Relaxed structures from a DFT study of an adlayer of atomic P on Ni/Si-terminated NiSi(111)

They can include metastable forms and reference structures, such as a clean host or a free molecule. Learned potentials proposed many of the starting structures, and made any amorphous part.

A slab (Ni42P12Si48), relaxed in rev-vdW-DF2 with the first 51 atoms held:
102
Lattice="12.2077 0 0 -3.6401 9.4845 0 0 0 25" pbc="T T F"
Si 10.925 0.632 6
Si 5.643 3.794 6
Si 0.36 6.955 6
Ni 10.224 2.833 6.214
Ni 4.942 5.995 6.214
Ni -0.341 9.156 6.214
Si 5.426 0.475 6.349
Si 0.144 3.637 6.349
Si 7.069 6.798 6.349
Si 1.746 1.488 6.425
Si 8.671 4.65 6.425
Si 3.389 7.811 6.425
Ni 3.874 2.291 6.56
Ni -1.409 5.453 6.56
Ni 5.516 8.614 6.56
Si 8.455 1.331 6.774
Si 3.172 4.492 6.774
Si -2.11 7.654 6.774
Ni 6.365 2.25 7.511
Ni 1.083 5.412 7.511
Ni 8.008 8.573 7.511
Ni -0.119 1.743 7.78
Ni 6.806 4.905 7.78
Ni 1.523 8.066 7.78
Si 9.998 2.662 8.517
Si 4.716 5.824 8.517
Si -0.567 8.985 8.517
Ni 2.372 1.702 8.731
Ni 9.297 4.863 8.731
Ni 4.015 8.025 8.731
Si 6.102 0.357 8.942
Si 4.499 2.505 8.866
Si 0.82 3.518 8.942
Si -0.783 5.667 8.866
Si 7.745 6.68 8.942
Si 6.142 8.828 8.866
Ni 8.229 1.16 9.077
Ni 2.947 4.321 9.077
Ni -2.336 7.483 9.077
Si 0.603 0.2 9.291
Si 7.528 3.361 9.291
Si 2.246 6.522 9.291
Ni 10.721 1.119 10.028
Ni 5.438 4.28 10.028
Ni 0.156 7.441 10.028
Ni 4.236 0.612 10.296
Ni -1.046 3.773 10.296
Ni 5.879 6.934 10.296
Si 2.147 1.531 11.033
Si 9.072 4.692 11.033
Si 3.789 7.854 11.033
Ni 6.695 0.568 11.294
Ni 1.424 3.724 11.33
Ni 8.354 6.875 11.285
Si 8.844 1.319 11.352
Si 5.201 2.398 11.414
Si 3.568 4.541 11.361
Si -0.11 5.543 11.443
Si -1.715 7.672 11.427
Si 6.825 8.706 11.478
Ni 0.385 0.013 11.597
Ni 7.326 3.19 11.573
Ni 2.02 6.351 11.611
Si -0.338 2.219 11.8
Si 6.556 5.396 11.83
Si 1.304 8.554 11.763
Ni 9.743 3.059 12.533
Ni 4.405 6.291 12.609
Ni -0.81 9.479 12.588
Ni 3.356 2.65 12.733
Ni -1.977 5.704 12.816
Ni 4.92 8.957 12.776
Si 8.159 6.694 13.644
Si 6.586 0.367 13.74
Ni 5.745 2.588 13.685
Si 1.464 3.47 13.726
Ni 0.455 5.598 13.703
Si 7.871 3.482 13.836
Ni 7.38 8.859 13.796
Si 0.99 0.269 13.904
Si 2.587 6.653 13.934
Si 9.19 1.248 14.038
Ni 11.47 1.914 14.006
Si -1.044 7.478 14.018
Ni 0.993 8.381 13.982
Si 4.012 4.415 14.066
Ni 6.296 5.189 14.072
Si 4.041 1.137 14.278
Si 5.585 7.401 14.283
Si -1.141 4.131 14.365
P 9.001 5.019 14.987
P 7.3 1.915 15.346
P -2.89 8.015 15.308
P 1.273 1.951 15.414
P 2.035 5.029 15.365
P 2.73 8.322 15.493
P 10.476 0.606 15.766
P 5.252 4.325 15.996
P -0.728 2.62 16.244
P 6.039 6.317 16.209
P 0.56 8.351 16.268
P 3.779 1.028 16.486

A slab (Ni42P15Si48), relaxed in rev-vdW-DF2 with the first 51 atoms held:
105
Lattice="12.2077 0 0 -3.6401 9.4845 0 0 0 25" pbc="T T F"
Si 10.925 0.632 6
Si 5.643 3.794 6
Si 0.36 6.955 6
Ni 10.224 2.833 6.214
Ni 4.942 5.995 6.214
Ni -0.341 9.156 6.214
Si 5.426 0.475 6.349
Si 0.144 3.637 6.349
Si 7.069 6.798 6.349
Si 1.746 1.488 6.425
Si 8.671 4.65 6.425
Si 3.389 7.811 6.425
Ni 3.874 2.291 6.56
Ni -1.409 5.453 6.56
Ni 5.516 8.614 6.56
Si 8.455 1.331 6.774
Si 3.172 4.492 6.774
Si -2.11 7.654 6.774
Ni 6.365 2.25 7.511
Ni 1.083 5.412 7.511
Ni 8.008 8.573 7.511
Ni -0.119 1.743 7.78
Ni 6.806 4.905 7.78
Ni 1.523 8.066 7.78
Si 9.998 2.662 8.517
Si 4.716 5.824 8.517
Si -0.567 8.985 8.517
Ni 2.372 1.702 8.731
Ni 9.297 4.863 8.731
Ni 4.015 8.025 8.731
Si 6.102 0.357 8.942
Si 4.499 2.505 8.866
Si 0.82 3.518 8.942
Si -0.783 5.667 8.866
Si 7.745 6.68 8.942
Si 6.142 8.828 8.866
Ni 8.229 1.16 9.077
Ni 2.947 4.321 9.077
Ni -2.336 7.483 9.077
Si 0.603 0.2 9.291
Si 7.528 3.361 9.291
Si 2.246 6.522 9.291
Ni 10.721 1.119 10.028
Ni 5.438 4.28 10.028
Ni 0.156 7.441 10.028
Ni 4.236 0.612 10.296
Ni -1.046 3.773 10.296
Ni 5.879 6.934 10.296
Si 2.147 1.531 11.033
Si 9.072 4.692 11.033
Si 3.789 7.854 11.033
Ni 1.423 3.712 11.232
Ni 6.692 0.579 11.297
Ni 8.346 6.892 11.313
Si 8.847 1.344 11.385
Si 5.169 2.402 11.396
Si 3.576 4.552 11.374
Si -0.092 5.566 11.432
Si -1.708 7.696 11.388
Si 6.817 8.713 11.483
Ni 0.383 0.029 11.598
Ni 7.315 3.191 11.591
Ni 2.037 6.338 11.594
Si -0.361 2.223 11.813
Si 6.564 5.392 11.772
Si 1.302 8.537 11.817
Ni 9.729 3.123 12.628
Ni -0.765 9.476 12.592
Ni 3.294 2.667 12.745
Ni 4.409 6.293 12.672
Ni -1.957 5.794 12.765
Ni 4.907 8.934 12.811
Si 1.256 3.601 13.54
Ni 5.732 2.523 13.618
Si 6.532 0.252 13.655
Si 8.224 6.628 13.733
Ni 0.551 5.764 13.756
Ni 7.456 8.857 13.776
Si 1.028 0.321 13.859
Si 7.853 3.44 13.884
Si 9.229 1.263 14.044
Ni 6.247 5.132 13.984
Si 2.67 6.766 14.005
Si -1.081 7.557 13.984
Ni -0.671 1.999 14.083
Si 4.136 4.293 14.141
Ni 1.069 8.402 14.168
Si 4.04 1.163 14.282
Si -1.219 4.268 14.251
Si 5.719 7.391 14.26
P 7.199 1.764 15.291
P 1.402 2.078 15.258
P -2.937 8.092 15.3
P 8.053 5.045 15.494
P 10.452 0.5 15.748
P 0.87 5.345 15.92
P 3.005 4.41 16.248
P 5.936 4.901 16.253
P 3.259 6.624 16.332
P -0.034 8.17 16.318
P 1.936 8.99 16.287
P 3.806 1.002 16.519
P -0.994 4.241 16.529
P 5.427 7.084 16.519
P -0.37 2.044 16.659

A slab (Ni42P15Si48), relaxed in rev-vdW-DF2 with the first 51 atoms held:
105
Lattice="12.2077 0 0 -3.6401 9.4845 0 0 0 25" pbc="T T F"
Si 10.925 0.632 6
Si 5.643 3.794 6
Si 0.36 6.955 6
Ni 10.224 2.833 6.214
Ni 4.942 5.995 6.214
Ni -0.341 9.156 6.214
Si 5.426 0.475 6.349
Si 0.144 3.637 6.349
Si 7.069 6.798 6.349
Si 1.746 1.488 6.425
Si 8.671 4.65 6.425
Si 3.389 7.811 6.425
Ni 3.874 2.291 6.56
Ni -1.409 5.453 6.56
Ni 5.516 8.614 6.56
Si 8.455 1.331 6.774
Si 3.172 4.492 6.774
Si -2.11 7.654 6.774
Ni 6.365 2.25 7.511
Ni 1.083 5.412 7.511
Ni 8.008 8.573 7.511
Ni -0.119 1.743 7.78
Ni 6.806 4.905 7.78
Ni 1.523 8.066 7.78
Si 9.998 2.662 8.517
Si 4.716 5.824 8.517
Si -0.567 8.985 8.517
Ni 2.372 1.702 8.731
Ni 9.297 4.863 8.731
Ni 4.015 8.025 8.731
Si 6.102 0.357 8.942
Si 4.499 2.505 8.866
Si 0.82 3.518 8.942
Si -0.783 5.667 8.866
Si 7.745 6.68 8.942
Si 6.142 8.828 8.866
Ni 8.229 1.16 9.077
Ni 2.947 4.321 9.077
Ni -2.336 7.483 9.077
Si 0.603 0.2 9.291
Si 7.528 3.361 9.291
Si 2.246 6.522 9.291
Ni 10.721 1.119 10.028
Ni 5.438 4.28 10.028
Ni 0.156 7.441 10.028
Ni 4.236 0.612 10.296
Ni -1.046 3.773 10.296
Ni 5.879 6.934 10.296
Si 2.147 1.531 11.033
Si 9.072 4.692 11.033
Si 3.789 7.854 11.033
Ni 1.422 3.713 11.232
Ni 6.692 0.579 11.296
Ni 8.346 6.892 11.313
Si 8.847 1.345 11.385
Si 5.169 2.402 11.396
Si 3.575 4.553 11.374
Si -0.092 5.566 11.433
Si -1.708 7.697 11.388
Si 6.817 8.714 11.483
Ni 0.383 0.029 11.598
Ni 7.315 3.191 11.591
Ni 2.036 6.338 11.594
Si -0.361 2.223 11.813
Si 6.564 5.392 11.772
Si 1.302 8.538 11.818
Ni 9.728 3.124 12.629
Ni -0.765 9.476 12.591
Ni 3.294 2.667 12.745
Ni 4.408 6.294 12.673
Ni -1.958 5.795 12.765
Ni 4.906 8.937 12.812
Si 1.256 3.604 13.539
Ni 5.73 2.527 13.618
Si 6.531 0.254 13.654
Si 8.224 6.631 13.733
Ni 0.549 5.766 13.758
Ni 7.456 8.858 13.776
Si 1.027 0.322 13.858
Si 7.852 3.442 13.883
Si 9.226 1.266 14.045
Ni 6.247 5.134 13.984
Si 2.668 6.766 14.006
Si -1.081 7.559 13.984
Ni -0.672 2.001 14.084
Si 4.135 4.296 14.14
Ni 1.069 8.403 14.169
Si 4.04 1.164 14.282
Si -1.22 4.269 14.252
Si 5.719 7.394 14.261
P 7.196 1.766 15.291
P 1.402 2.078 15.256
P -2.936 8.093 15.301
P 8.052 5.048 15.494
P 10.451 0.503 15.748
P 0.87 5.346 15.922
P 3.005 4.41 16.247
P 5.934 4.905 16.254
P 3.26 6.624 16.334
P -0.034 8.171 16.32
P 1.939 8.989 16.286
P 3.809 1.002 16.519
P -0.996 4.243 16.529
P 5.428 7.088 16.52
P -0.37 2.046 16.657

A slab (Ni42P15Si48), relaxed in rev-vdW-DF2 with the first 51 atoms held:
105
Lattice="12.2077 0 0 -3.6401 9.4845 0 0 0 25" pbc="T T F"
Si 10.925 0.632 6
Si 5.643 3.794 6
Si 0.36 6.955 6
Ni 10.224 2.833 6.214
Ni 4.942 5.995 6.214
Ni -0.341 9.156 6.214
Si 5.426 0.475 6.349
Si 0.144 3.637 6.349
Si 7.069 6.798 6.349
Si 1.746 1.488 6.425
Si 8.671 4.65 6.425
Si 3.389 7.811 6.425
Ni 3.874 2.291 6.56
Ni -1.409 5.453 6.56
Ni 5.516 8.614 6.56
Si 8.455 1.331 6.774
Si 3.172 4.492 6.774
Si -2.11 7.654 6.774
Ni 6.365 2.25 7.511
Ni 1.083 5.412 7.511
Ni 8.008 8.573 7.511
Ni -0.119 1.743 7.78
Ni 6.806 4.905 7.78
Ni 1.523 8.066 7.78
Si 9.998 2.662 8.517
Si 4.716 5.824 8.517
Si -0.567 8.985 8.517
Ni 2.372 1.702 8.731
Ni 9.297 4.863 8.731
Ni 4.015 8.025 8.731
Si 6.102 0.357 8.942
Si 4.499 2.505 8.866
Si 0.82 3.518 8.942
Si -0.783 5.667 8.866
Si 7.745 6.68 8.942
Si 6.142 8.828 8.866
Ni 8.229 1.16 9.077
Ni 2.947 4.321 9.077
Ni -2.336 7.483 9.077
Si 0.603 0.2 9.291
Si 7.528 3.361 9.291
Si 2.246 6.522 9.291
Ni 10.721 1.119 10.028
Ni 5.438 4.28 10.028
Ni 0.156 7.441 10.028
Ni 4.236 0.612 10.296
Ni -1.046 3.773 10.296
Ni 5.879 6.934 10.296
Si 2.147 1.531 11.033
Si 9.072 4.692 11.033
Si 3.789 7.854 11.033
Ni 1.423 3.712 11.242
Ni 6.695 0.574 11.323
Ni 8.341 6.901 11.295
Si 8.851 1.375 11.363
Si 5.186 2.399 11.357
Si 3.568 4.549 11.357
Si -0.1 5.562 11.436
Si -1.718 7.707 11.368
Si 6.814 8.722 11.498
Ni 0.382 0.039 11.612
Ni 7.318 3.207 11.601
Ni 2.024 6.332 11.608
Si -0.361 2.234 11.823
Si 6.572 5.397 11.781
Si 1.306 8.541 11.829
Ni 9.767 3.153 12.584
Ni -0.8 9.462 12.614
Ni 3.315 2.62 12.719
Ni -1.975 5.8 12.747
Ni 4.415 6.292 12.665
Ni 4.911 8.982 12.831
Ni 5.739 2.499 13.551
Si 1.319 3.639 13.552
Si 8.187 6.657 13.684
Si 6.569 0.193 13.772
Ni 0.529 5.744 13.8
Ni 7.416 8.909 13.82
Si 1.013 0.387 13.901
Si 9.287 1.327 13.997
Si 7.82 3.27 13.963
Si 4.195 4.273 14.002
Ni 6.28 5.181 14.012
Si 2.649 6.631 14.024
Si -1.179 7.558 13.971
Ni -0.632 2.04 14.106
Si -1.261 4.286 14.238
Ni 1.029 8.308 14.151
Si 4.058 1.102 14.27
Si 5.674 7.42 14.281
P 1.43 2.188 15.319
P -3.03 8.136 15.303
P 8.111 5.035 15.38
P 6.655 1.727 15.536
P 10.41 0.65 15.793
P 0.652 5.446 16.071
P 3.734 4.259 16.234
P -0.091 7.565 16.227
P 5.915 5.097 16.33
P 3.22 6.458 16.335
P 1.759 8.726 16.318
P 4.536 1.363 16.474
P -1.305 4.369 16.497
P 5.304 7.285 16.523
P -0.439 2.248 16.657

A slab (Ni42P15Si48), relaxed in rev-vdW-DF2 with the first 51 atoms held:
105
Lattice="12.2077 0 0 -3.6401 9.4845 0 0 0 25" pbc="T T F"
Si 10.925 0.632 6
Si 5.643 3.794 6
Si 0.36 6.955 6
Ni 10.224 2.833 6.214
Ni 4.942 5.995 6.214
Ni -0.341 9.156 6.214
Si 5.426 0.475 6.349
Si 0.144 3.637 6.349
Si 7.069 6.798 6.349
Si 1.746 1.488 6.425
Si 8.671 4.65 6.425
Si 3.389 7.811 6.425
Ni 3.874 2.291 6.56
Ni -1.409 5.453 6.56
Ni 5.516 8.614 6.56
Si 8.455 1.331 6.774
Si 3.172 4.492 6.774
Si -2.11 7.654 6.774
Ni 6.365 2.25 7.511
Ni 1.083 5.412 7.511
Ni 8.008 8.573 7.511
Ni -0.119 1.743 7.78
Ni 6.806 4.905 7.78
Ni 1.523 8.066 7.78
Si 9.998 2.662 8.517
Si 4.716 5.824 8.517
Si -0.567 8.985 8.517
Ni 2.372 1.702 8.731
Ni 9.297 4.863 8.731
Ni 4.015 8.025 8.731
Si 6.102 0.357 8.942
Si 4.499 2.505 8.866
Si 0.82 3.518 8.942
Si -0.783 5.667 8.866
Si 7.745 6.68 8.942
Si 6.142 8.828 8.866
Ni 8.229 1.16 9.077
Ni 2.947 4.321 9.077
Ni -2.336 7.483 9.077
Si 0.603 0.2 9.291
Si 7.528 3.361 9.291
Si 2.246 6.522 9.291
Ni 10.721 1.119 10.028
Ni 5.438 4.28 10.028
Ni 0.156 7.441 10.028
Ni 4.236 0.612 10.296
Ni -1.046 3.773 10.296
Ni 5.879 6.934 10.296
Si 2.147 1.531 11.033
Si 9.072 4.692 11.033
Si 3.789 7.854 11.033
Ni 1.431 3.702 11.235
Ni 6.697 0.551 11.289
Ni 8.348 6.91 11.299
Si 8.845 1.347 11.384
Si 5.15 2.406 11.412
Si 3.586 4.524 11.387
Si -0.116 5.552 11.431
Si -1.717 7.702 11.362
Si 6.81 8.717 11.522
Ni 0.384 0.036 11.63
Ni 7.296 3.185 11.621
Ni 2.02 6.284 11.582
Si 6.614 5.391 11.708
Si -0.337 2.23 11.795
Si 1.256 8.494 11.796
Ni 9.772 3.126 12.564
Ni 4.471 6.321 12.568
Ni -0.808 9.459 12.622
Ni 3.311 2.691 12.837
Ni -1.985 5.789 12.753
Ni 4.933 8.982 12.902
Si 6.29 0.222 13.523
Si 1.272 3.616 13.561
Ni 5.766 2.477 13.666
Si 8.229 6.629 13.726
Ni 0.483 5.711 13.785
Si 1.045 0.371 13.941
Si 7.905 3.278 13.922
Ni 6.358 5.072 13.883
Si 2.599 6.674 13.862
Ni 7.433 8.885 13.855
Si -1.22 7.532 13.965
Si 9.396 1.339 14.107
Ni -0.577 2.01 14.058
Si 4.223 4.413 14.068
Si -1.268 4.24 14.226
Si 5.753 7.299 14.244
Ni 0.964 8.265 14.153
Si 4.022 1.096 14.334
P 7.74 0.059 15.261
P 1.478 2.191 15.347
P -3.037 8.145 15.36
P 8.084 4.987 15.454
P 6.557 1.977 15.755
P 10.611 0.64 15.904
P 3.297 5.769 15.855
P 5.98 4.754 16.139
P 0.541 5.347 16.085
P -0.162 7.458 16.195
P 1.744 8.538 16.341
P 5.169 6.871 16.413
P -1.392 4.224 16.478
P 4.575 1.141 16.56
P -0.301 2.222 16.801

A slab (Ni42P16Si48), relaxed in rev-vdW-DF2 with the first 51 atoms held:
106
Lattice="12.2077 0 0 -3.6401 9.4845 0 0 0 25" pbc="T T F"
Si 10.925 0.632 6
Si 5.643 3.794 6
Si 0.36 6.955 6
Ni 10.224 2.833 6.214
Ni 4.942 5.995 6.214
Ni -0.341 9.156 6.214
Si 5.426 0.475 6.349
Si 0.144 3.637 6.349
Si 7.069 6.798 6.349
Si 1.746 1.488 6.425
Si 8.671 4.65 6.425
Si 3.389 7.811 6.425
Ni 3.874 2.291 6.56
Ni -1.409 5.453 6.56
Ni 5.516 8.614 6.56
Si 8.455 1.331 6.774
Si 3.172 4.492 6.774
Si -2.11 7.654 6.774
Ni 6.365 2.25 7.511
Ni 1.083 5.412 7.511
Ni 8.008 8.573 7.511
Ni -0.119 1.743 7.78
Ni 6.806 4.905 7.78
Ni 1.523 8.066 7.78
Si 9.998 2.662 8.517
Si 4.716 5.824 8.517
Si -0.567 8.985 8.517
Ni 2.372 1.702 8.731
Ni 9.297 4.863 8.731
Ni 4.015 8.025 8.731
Si 6.102 0.357 8.942
Si 4.499 2.505 8.866
Si 0.82 3.518 8.942
Si -0.783 5.667 8.866
Si 7.745 6.68 8.942
Si 6.142 8.828 8.866
Ni 8.229 1.16 9.077
Ni 2.947 4.321 9.077
Ni -2.336 7.483 9.077
Si 0.603 0.2 9.291
Si 7.528 3.361 9.291
Si 2.246 6.522 9.291
Ni 10.721 1.119 10.028
Ni 5.438 4.28 10.028
Ni 0.156 7.441 10.028
Ni 4.236 0.612 10.296
Ni -1.046 3.773 10.296
Ni 5.879 6.934 10.296
Si 2.147 1.531 11.033
Si 9.072 4.692 11.033
Si 3.789 7.854 11.033
Ni 6.687 0.554 11.216
Ni 1.41 3.732 11.288
Ni 8.353 6.886 11.329
Si 8.843 1.313 11.37
Si 3.579 4.541 11.398
Si -0.121 5.55 11.424
Si -1.711 7.691 11.412
Si 5.161 2.399 11.454
Ni 7.299 3.139 11.535
Ni 2.047 6.323 11.529
Si 6.807 8.711 11.489
Ni 0.382 0.035 11.601
Si 6.573 5.372 11.83
Si 1.281 8.529 11.819
Si -0.359 2.239 11.866
Ni 2.873 0.018 12.604
Ni 9.703 3.089 12.558
Ni 4.483 6.296 12.664
Ni 3.293 2.701 12.802
Ni 4.853 8.957 12.819
Ni -1.954 5.738 12.853
Si 6.463 0.31 13.52
Ni 0.569 5.948 13.558
Ni 5.792 2.595 13.743
Si 1.225 3.344 13.669
Si 7.847 3.586 13.736
Si 8.222 6.607 13.702
Si 2.634 6.852 13.781
Ni 7.498 8.867 13.752
Si 1.023 0.348 13.886
Si -1.04 7.559 13.985
Si 9.168 1.243 14.073
Ni -0.767 2.015 14.119
Si 4.201 4.345 14.142
Ni 6.364 5.229 14.197
Ni 1.072 8.496 14.193
Si 4.064 1.213 14.315
Si 5.736 7.487 14.273
Si 10.432 4.139 14.55
P 1.061 4.899 15.349
P -2.915 8.016 15.253
P 7.351 1.959 15.376
P 1.566 1.762 15.588
P 10.525 0.459 15.713
P 3.193 6.76 16.031
P 7.818 5.514 16.102
P 8.763 3.56 16.227
P 3.028 4.514 16.264
P -0.023 8.236 16.308
P 2.09 8.692 16.317
P 3.464 1.072 16.535
P 5.748 5.134 16.487
P 5.232 7.336 16.541
P -0.619 4.347 16.575
P -0.344 1.994 16.712

A slab (Ni42P16Si48), relaxed in rev-vdW-DF2 with the first 51 atoms held:
106
Lattice="12.2077 0 0 -3.6401 9.4845 0 0 0 25" pbc="T T F"
Si 10.925 0.632 6
Si 5.643 3.794 6
Si 0.36 6.955 6
Ni 10.224 2.833 6.214
Ni 4.942 5.995 6.214
Ni -0.341 9.156 6.214
Si 5.426 0.475 6.349
Si 0.144 3.637 6.349
Si 7.069 6.798 6.349
Si 1.746 1.488 6.425
Si 8.671 4.65 6.425
Si 3.389 7.811 6.425
Ni 3.874 2.291 6.56
Ni -1.409 5.453 6.56
Ni 5.516 8.614 6.56
Si 8.455 1.331 6.774
Si 3.172 4.492 6.774
Si -2.11 7.654 6.774
Ni 6.365 2.25 7.511
Ni 1.083 5.412 7.511
Ni 8.008 8.573 7.511
Ni -0.119 1.743 7.78
Ni 6.806 4.905 7.78
Ni 1.523 8.066 7.78
Si 9.998 2.662 8.517
Si 4.716 5.824 8.517
Si -0.567 8.985 8.517
Ni 2.372 1.702 8.731
Ni 9.297 4.863 8.731
Ni 4.015 8.025 8.731
Si 6.102 0.357 8.942
Si 4.499 2.505 8.866
Si 0.82 3.518 8.942
Si -0.783 5.667 8.866
Si 7.745 6.68 8.942
Si 6.142 8.828 8.866
Ni 8.229 1.16 9.077
Ni 2.947 4.321 9.077
Ni -2.336 7.483 9.077
Si 0.603 0.2 9.291
Si 7.528 3.361 9.291
Si 2.246 6.522 9.291
Ni 10.721 1.119 10.028
Ni 5.438 4.28 10.028
Ni 0.156 7.441 10.028
Ni 4.236 0.612 10.296
Ni -1.046 3.773 10.296
Ni 5.879 6.934 10.296
Si 2.147 1.531 11.033
Si 9.072 4.692 11.033
Si 3.789 7.854 11.033
Ni 1.431 3.719 11.22
Ni 6.709 0.557 11.28
Ni 8.336 6.896 11.305
Si 8.86 1.361 11.385
Si 5.179 2.408 11.376
Si 3.582 4.559 11.362
Si -0.103 5.561 11.439
Si -1.725 7.7 11.364
Si 6.811 8.72 11.523
Ni 0.384 0.038 11.62
Ni 7.315 3.186 11.596
Ni 2.023 6.316 11.59
Si -0.33 2.236 11.788
Si 6.57 5.393 11.771
Si 1.266 8.5 11.811
Ni 9.772 3.143 12.588
Ni -0.811 9.46 12.605
Ni 3.318 2.645 12.722
Ni 4.41 6.32 12.685
Ni -1.979 5.785 12.759
Ni 4.929 9.013 12.896
Si 6.297 0.256 13.525
Si 1.313 3.662 13.531
Ni 5.774 2.53 13.632
Si 8.191 6.7 13.692
Ni 0.526 5.765 13.8
Si 1.046 0.401 13.922
Si 7.875 3.366 13.891
Ni 7.424 8.954 13.854
Ni -0.559 2.049 14.044
Si 4.171 4.309 14.01
Ni 6.28 5.169 13.996
Si 2.625 6.661 14.015
Si -1.208 7.553 13.954
Si 9.418 1.388 14.11
Si -1.222 4.271 14.244
Ni 0.961 8.313 14.172
Si 4.027 1.137 14.284
Si 5.735 7.388 14.296
P 7.752 0.207 15.275
P 1.507 2.235 15.304
P -3.021 8.176 15.338
P 8.134 5.086 15.361
P 6.553 2.121 15.743
P 10.655 0.755 15.926
P 0.642 5.497 16.078
P 3.661 4.296 16.235
P -0.158 7.589 16.233
P 5.94 4.974 16.302
P 3.261 6.491 16.325
P 1.691 8.739 16.352
P 4.509 1.356 16.508
P -1.242 4.321 16.509
P 5.388 7.189 16.538
P -0.204 2.302 16.818

A slab (Ni42P16Si48), relaxed in rev-vdW-DF2 with the first 51 atoms held:
106
Lattice="12.2077 0 0 -3.6401 9.4845 0 0 0 25" pbc="T T F"
Si 10.925 0.632 6
Si 5.643 3.794 6
Si 0.36 6.955 6
Ni 10.224 2.833 6.214
Ni 4.942 5.995 6.214
Ni -0.341 9.156 6.214
Si 5.426 0.475 6.349
Si 0.144 3.637 6.349
Si 7.069 6.798 6.349
Si 1.746 1.488 6.425
Si 8.671 4.65 6.425
Si 3.389 7.811 6.425
Ni 3.874 2.291 6.56
Ni -1.409 5.453 6.56
Ni 5.516 8.614 6.56
Si 8.455 1.331 6.774
Si 3.172 4.492 6.774
Si -2.11 7.654 6.774
Ni 6.365 2.25 7.511
Ni 1.083 5.412 7.511
Ni 8.008 8.573 7.511
Ni -0.119 1.743 7.78
Ni 6.806 4.905 7.78
Ni 1.523 8.066 7.78
Si 9.998 2.662 8.517
Si 4.716 5.824 8.517
Si -0.567 8.985 8.517
Ni 2.372 1.702 8.731
Ni 9.297 4.863 8.731
Ni 4.015 8.025 8.731
Si 6.102 0.357 8.942
Si 4.499 2.505 8.866
Si 0.82 3.518 8.942
Si -0.783 5.667 8.866
Si 7.745 6.68 8.942
Si 6.142 8.828 8.866
Ni 8.229 1.16 9.077
Ni 2.947 4.321 9.077
Ni -2.336 7.483 9.077
Si 0.603 0.2 9.291
Si 7.528 3.361 9.291
Si 2.246 6.522 9.291
Ni 10.721 1.119 10.028
Ni 5.438 4.28 10.028
Ni 0.156 7.441 10.028
Ni 4.236 0.612 10.296
Ni -1.046 3.773 10.296
Ni 5.879 6.934 10.296
Si 2.147 1.531 11.033
Si 9.072 4.692 11.033
Si 3.789 7.854 11.033
Ni 1.425 3.739 11.214
Ni 8.392 6.899 11.196
Ni 6.669 0.565 11.322
Si 8.824 1.373 11.348
Si 5.189 2.398 11.45
Si 3.573 4.523 11.412
Si -1.676 7.748 11.389
Si 6.85 8.713 11.4
Si -0.108 5.548 11.496
Ni 0.393 0.033 11.594
Ni 7.332 3.2 11.58
Ni 2.027 6.327 11.587
Si -0.332 2.228 11.79
Si 6.618 5.412 11.828
Si 1.2 8.528 11.814
Ni 9.732 3.137 12.563
Ni 4.452 6.272 12.673
Ni 4.93 8.898 12.679
Ni 2.71 0.058 12.777
Ni 3.293 2.652 12.787
Ni -1.964 5.811 12.801
Si 8.238 6.766 13.51
Si 6.515 0.087 13.64
Si 1.17 3.534 13.554
Ni 5.942 2.458 13.659
Ni 7.332 8.887 13.688
Ni 0.443 5.805 13.796
Si 9.382 1.204 13.867
Ni -0.687 2.013 14.005
Si 7.998 3.454 14.039
Si 4.423 4.242 14.022
Si 2.585 6.653 13.969
Si -1.379 7.661 13.991
Ni 6.476 5.249 14.128
Ni 0.998 8.345 14.071
Si 0.901 0.355 14.31
Si 4.127 1.15 14.304
Si 5.632 7.471 14.273
Si -1.261 4.214 14.522
P 7.469 1.424 15.237
P 1.748 3.588 15.748
P 8.161 5.955 15.707
P -0.126 7.026 15.736
P 7.978 8.777 15.865
P 9.145 3.996 15.985
P 10.844 1.34 16.11
P 3.742 4.314 16.226
P 3.104 6.455 16.239
P 1.776 1.419 16.256
P 1.225 8.671 16.341
P 6.203 5.437 16.463
P 5.124 7.432 16.485
P 3.963 1.285 16.602
P 0.036 4.189 16.916
P 0.05 2.069 17.666
